Relaxed crystal structures

MgSn2Bi2 (Cmc21), relaxed in r2SCAN+rVV10:
{"group": "Cmc2_1", "cell": {"a": 4.678, "b": 18.027, "c": 6.985}, "sites": [["Mg", "4a", 0, 0.0866, 0], ["Sn", "4a", 0, 0.3011, 0.1966], ["Sn", "4a", 0, 0.4897, 0.7682], ["Bi", "4a", 0, 0.0867, 0.5676], ["Bi", "4a", 0, 0.32, 0.6341]]}

MgGe2Sb2 (Cmcm), relaxed in r2SCAN+rVV10:
{"group": "Cmcm", "cell": {"a": 4.094, "b": 21.393, "c": 5.611}, "sites": [["Mg", "4c", 0, 0.0871, 0.25], ["Ge", "4c", 0, 0.2771, 0.25], ["Ge", "4c", 0, 0.4876, 0.25], ["Sb", "4c", 0, 0.6936, 0.25], ["Sb", "4c", 0, 0.9048, 0.25]]}

CaSn2Sb2 (Cmcm), relaxed in r2SCAN+rVV10:
{"group": "Cmcm", "cell": {"a": 4.398, "b": 22.494, "c": 6.128}, "sites": [["Ca", "4c", 0, 0.0872, 0.25], ["Sn", "4c", 0, 0.2788, 0.25], ["Sn", "4c", 0, 0.478, 0.25], ["Sb", "4c", 0, 0.6933, 0.25], ["Sb", "4c", 0, 0.8956, 0.25]]}

MgSn2As2 (Cmc21), relaxed in r2SCAN+rVV10:
{"group": "Cmc2_1", "cell": {"a": 4.127, "b": 14.513, "c": 8.803}, "sites": [["Mg", "4a", 0, 0.0979, 0], ["Sn", "4a", 0, 0.3316, 0.1465], ["Sn", "4a", 0, 0.3977, 0.8283], ["As", "4a", 0, 0.0082, 0.7462], ["As", "4a", 0, 0.2943, 0.5737]]}

MgPb2Bi2 (Cmc21), relaxed in r2SCAN+rVV10:
{"group": "Cmc2_1", "cell": {"a": 4.848, "b": 17.806, "c": 7.39}, "sites": [["Mg", "4a", 0, 0.0941, 0], ["Pb", "4a", 0, 0.3041, 0.1881], ["Pb", "4a", 0, 0.4809, 0.8066], ["Bi", "4a", 0, 0.0759, 0.5947], ["Bi", "4a", 0, 0.3209, 0.617]]}

MgSn2Bi2 (Cmc21), relaxed in r2SCAN:
{"group": "Cmc2_1", "cell": {"a": 4.696, "b": 18.07, "c": 7.144}, "sites": [["Mg", "4a", 0, 0.0873, 0], ["Sn", "4a", 0, 0.3024, 0.1988], ["Sn", "4a", 0, 0.4861, 0.7757], ["Bi", "4a", 0, 0.0835, 0.5778], ["Bi", "4a", 0, 0.3193, 0.6278]]}
